Relaxed surfaces of NbAu3 (Pmmn)

Miller indices refer to the conventional cell with roughly a = 5.8 Å, b = 4.7 Å, c = 5.0 Å. A slab's termination, or an adsorbate's site, needn't be the most stable one. Unless it was free, the lattice is the bulk crystal's, which may come from another functional.

A (201) slab (24 Au and 8 Nb atoms), relaxed in r2SCAN:
32
Lattice="4.7257 0 0 0 11.4001 0 0 0 23.4262" pbc="T T F"
Au 1.181 3.176 7.464
Au 1.181 8.891 7.529
Au 1.181 6.115 7.604
Nb 1.181 0.332 7.824
Au 3.544 1.701 7.978
Au 3.544 10.292 8.005
Au 3.544 4.637 8.05
Nb 3.544 7.507 8.319
Nb 1.181 4.617 9.923
Au 1.181 1.784 10.092
Au 1.181 10.274 10.141
Au 1.181 7.415 10.155
Nb 3.544 0.329 10.676
Au 3.544 3.165 10.75
Au 3.544 5.91 10.753
Au 3.544 8.857 10.783
Au 1.181 0.049 12.643
Au 1.181 2.996 12.673
Au 1.181 5.741 12.677
Nb 1.181 8.577 12.75
Au 3.544 1.491 13.271
Au 3.544 7.122 13.334
Au 3.544 10.032 13.285
Nb 3.544 4.289 13.503
Nb 1.181 1.399 15.107
Au 1.181 4.27 15.376
Au 1.181 7.205 15.448
Au 1.181 10.015 15.421
Nb 3.544 8.574 15.602
Au 3.544 2.791 15.822
Au 3.544 0.016 15.897
Au 3.544 5.73 15.962

A (101) slab (18 Au and 6 Nb atoms), relaxed in r2SCAN:
24
Lattice="4.7257 0 0 0 7.7791 0 0 0 25.4135" pbc="T T F"
Au 1.181 5.044 7.57
Au 3.544 3.554 7.712
Au 1.181 7.735 8.333
Nb 3.544 6.153 8.69
Nb 1.181 2.73 9.158
Au 3.544 1.148 9.269
Au 1.181 5.401 10.321
Au 3.544 3.683 10.546
Au 1.181 0.387 11.155
Au 3.544 6.481 11.466
Au 1.181 3.011 12.047
Nb 3.544 1.364 12.331
Nb 1.181 5.736 13.082
Au 3.544 4.089 13.366
Au 1.181 0.619 13.948
Au 3.544 6.713 14.259
Au 1.181 3.417 14.867
Au 3.544 1.699 15.092
Au 1.181 5.952 16.144
Nb 3.544 4.37 16.256
Nb 1.181 0.948 16.723
Au 3.544 7.144 17.08
Au 1.181 3.546 17.701
Au 3.544 2.056 17.843
